Relaxed crystal structures

CuCr2O4 (Fd-3m), relaxed in PBE:
{"group": "Fd-3m", "origin": 2, "cell": {"a": 8.363}, "sites": [["Cu", "8a", 0.125, 0.125, 0.125], ["Cr", "16d", 0.5, 0.5, 0.5], ["O", "32e", 0.264, 0.264, 0.264]]}

SrCr2O4 (Fd-3m), relaxed in PBE:
{"group": "Fd-3m", "origin": 2, "cell": {"a": 8.93}, "sites": [["Sr", "8a", 0.125, 0.125, 0.125], ["Cr", "16d", 0.5, 0.5, 0.5], ["O", "32e", 0.2732, 0.2732, 0.2732]]}

Cr3VO6 (R3), relaxed in PBE:
{"group": "R3", "cell": {"a": 4.927, "c": 13.948}, "sites": [["V", "3a", 0, 0, 0.348], ["Cr", "3a", 0, 0, 0.1576], ["Cr", "3a", 0, 0, 0.6569], ["Cr", "3a", 0, 0, 0.8466], ["O", "9b", 0.3139, 0.0014, 0.2519], ["O", "9b", 0.6865, -0.0004, 0.7522]]}
